Relaxed structures: Immm V3B4(001) on P63/mmc Tb(10-10)

7 cells of V3B4(001) on 3 of Tb(10-10), with [120] along [1-21-3]; the film is strained by +1.3% and −3.4% in the plane and +0.4% along its normal. The learned potential PET-MAD placed the film on the substrate, for up to three pairs of terminations. DFT then relaxed up to 6 Å on each side of the interface, with the rest of the substrate held and the rest of the film rigid, and the same atoms of each slab alone.

The interface (56 B, 24 Tb and 42 V atoms), relaxed in r2SCAN+rVV10:
122
Lattice="3.6361 5.6322 0 -7.2722 5.6322 0 0 0 38.4" pbc="T T F"
Tb -1.833 4.223 7.414
Tb 1.803 4.223 7.414
Tb -1.833 9.855 7.414
Tb -0.015 1.403 8.501
Tb -3.651 7.035 8.501
Tb -0.015 7.035 8.501
Tb -3.643 4.223 10.473
Tb -0.007 4.223 10.473
Tb -3.643 9.855 10.473
Tb -5.457 7.037 11.547
Tb -1.821 7.037 11.547
Tb 1.815 7.038 11.547
Tb -1.84 4.222 13.732
Tb -1.852 9.807 13.738
Tb 1.803 4.197 13.814
Tb -0.038 1.401 14.452
Tb -3.679 6.969 14.55
Tb 0.013 7.024 14.554
Tb -3.663 4.088 17.176
Tb -0.156 4.207 17.151
Tb -3.445 9.455 17.196
Tb 2.082 6.503 17.375
Tb -1.807 6.813 17.426
Tb -5.725 7.177 17.389
V -0.758 2.416 19.543
V 1.832 3.999 19.499
V -6.484 5.583 19.535
V 0.255 6.439 19.518
V -3.865 7.189 19.52
V -1.31 8.821 19.549
V -2.291 4.79 19.554
B -2.846 2.796 20.129
B -0.22 4.413 20.096
B -4.393 5.192 20.114
B 2.349 6.011 20.11
B -1.806 6.809 20.133
B -5.955 7.615 20.114
B -3.382 9.213 20.097
B 0.547 3.196 21.066
B -3.623 3.996 21.082
B -1.012 5.604 21.073
B -5.175 6.403 21.069
B 1.57 7.216 21.072
B -2.593 8.02 21.074
B -4.151 10.43 21.065
V 0.016 1.179 21.966
V -1.541 3.592 21.972
V 1.056 5.206 21.963
V -3.1 6.005 21.971
V -0.507 7.616 21.973
V -4.662 8.418 21.962
V -2.066 10.03 21.971
B 0.536 3.193 22.808
B -3.622 3.995 22.816
B -1.021 5.604 22.812
B -5.181 6.407 22.809
B 1.574 7.215 22.811
B -2.586 8.018 22.812
B -4.142 10.431 22.807
B -2.841 2.788 23.762
B -0.243 4.397 23.76
B -4.402 5.202 23.762
B 2.351 6.006 23.759
B -1.803 6.811 23.759
B -5.958 7.616 23.758
B -3.364 9.226 23.759
V -0.764 2.385 24.423
V 1.833 3.995 24.423
V -2.323 4.799 24.423
V -6.478 5.604 24.423
V 0.274 6.409 24.423
V -3.881 7.213 24.423
V -1.284 8.822 24.423
V -2.843 2.788 26.075
V -0.246 4.397 26.075
V -4.402 5.202 26.075
V 2.351 6.006 26.075
V -1.804 6.811 26.075
V -5.96 7.616 26.075
V -3.363 9.225 26.075
B -0.765 2.385 26.736
B 1.832 3.994 26.736
B -2.323 4.799 26.736
B -6.479 5.603 26.736
B 0.274 6.408 26.736
B -3.882 7.212 26.736
B -1.285 8.822 26.736
B 0.014 1.178 27.68
B -1.545 3.591 27.68
B 1.052 5.201 27.68
B -3.103 6.005 27.68
B -0.506 7.614 27.68
B -4.662 8.419 27.68
B -2.064 10.028 27.68
V 0.534 3.189 28.509
V -3.621 3.994 28.509
V -1.024 5.603 28.509
V -5.18 6.408 28.509
V 1.573 7.212 28.509
V -2.582 8.017 28.509
V -4.141 10.431 28.509
B 0.013 1.177 29.408
B -1.545 3.591 29.408
B 1.052 5.2 29.408
B -3.104 6.005 29.408
B -0.507 7.614 29.408
B -4.662 8.418 29.408
B -2.065 10.028 29.408
B -0.767 2.382 30.395
B 1.83 3.991 30.395
B -2.325 4.795 30.395
B -6.481 5.6 30.395
B 0.272 6.404 30.395
B -3.884 7.209 30.395
B -1.286 8.818 30.395
V -2.845 2.786 30.9
V -0.248 4.395 30.9
V -4.403 5.199 30.9
V 2.349 6.004 30.9
V -1.806 6.809 30.9
V -5.962 7.613 30.9
V -3.364 9.223 30.9

The strained slab of Immm V3B4(001) alone (56 B and 42 V atoms), relaxed in r2SCAN+rVV10:
98
Lattice="3.6361 5.6322 0 -7.2722 5.6322 0 0 0 25.6" pbc="T T F"
V -0.774 2.337 7.108
V 1.823 3.946 7.107
V -2.333 4.751 7.107
V -6.488 5.555 7.107
V 0.264 6.36 7.107
V -3.891 7.164 7.107
V -1.294 8.774 7.108
B -2.852 2.739 7.661
B -0.255 4.348 7.661
B -4.411 5.153 7.661
B 2.342 5.957 7.661
B -1.813 6.762 7.661
B -5.969 7.567 7.661
B -3.372 9.176 7.661
B 0.524 3.142 8.612
B -3.631 3.946 8.612
B -1.034 5.555 8.612
B -5.189 6.36 8.612
B 1.563 7.165 8.612
B -2.592 7.969 8.612
B -4.151 10.383 8.612
V 0.005 1.13 9.515
V -1.553 3.544 9.515
V 1.044 5.153 9.515
V -3.112 5.958 9.515
V -0.514 7.567 9.515
V -4.67 8.371 9.515
V -2.073 9.981 9.515
B 0.524 3.142 10.36
B -3.631 3.946 10.36
B -1.034 5.555 10.36
B -5.189 6.36 10.36
B 1.563 7.165 10.36
B -2.592 7.969 10.36
B -4.151 10.383 10.36
B -2.852 2.739 11.306
B -0.255 4.349 11.306
B -4.41 5.153 11.306
B 2.342 5.958 11.306
B -1.813 6.762 11.306
B -5.969 7.567 11.306
B -3.371 9.176 11.306
V -0.774 2.337 11.971
V 1.823 3.946 11.971
V -2.332 4.751 11.971
V -6.488 5.555 11.971
V 0.265 6.36 11.971
V -3.891 7.165 11.971
V -1.294 8.774 11.971
V -2.853 2.739 13.623
V -0.256 4.348 13.623
V -4.411 5.153 13.623
V 2.341 5.958 13.623
V -1.814 6.762 13.623
V -5.97 7.567 13.623
V -3.372 9.176 13.623
B -0.775 2.336 14.284
B 1.822 3.945 14.284
B -2.333 4.75 14.284
B -6.489 5.555 14.284
B 0.264 6.359 14.284
B -3.891 7.164 14.284
B -1.294 8.773 14.284
B 0.004 1.129 15.228
B -1.554 3.543 15.228
B 1.043 5.152 15.228
B -3.113 5.957 15.228
B -0.515 7.566 15.228
B -4.671 8.37 15.228
B -2.074 9.98 15.228
V 0.525 3.141 16.057
V -3.631 3.945 16.057
V -1.034 5.554 16.057
V -5.189 6.359 16.057
V 1.563 7.164 16.057
V -2.592 7.968 16.057
V -4.15 10.382 16.057
B 0.003 1.129 16.955
B -1.555 3.542 16.955
B 1.042 5.152 16.955
B -3.113 5.956 16.955
B -0.516 7.565 16.955
B -4.672 8.37 16.955
B -2.074 9.979 16.955
B -0.776 2.333 17.943
B 1.821 3.942 17.943
B -2.335 4.747 17.943
B -6.49 5.551 17.943
B 0.262 6.356 17.943
B -3.893 7.16 17.943
B -1.296 8.77 17.943
V -2.855 2.737 18.448
V -0.257 4.346 18.448
V -4.413 5.151 18.448
V 2.34 5.956 18.448
V -1.816 6.76 18.448
V -5.971 7.565 18.448
V -3.374 9.174 18.448
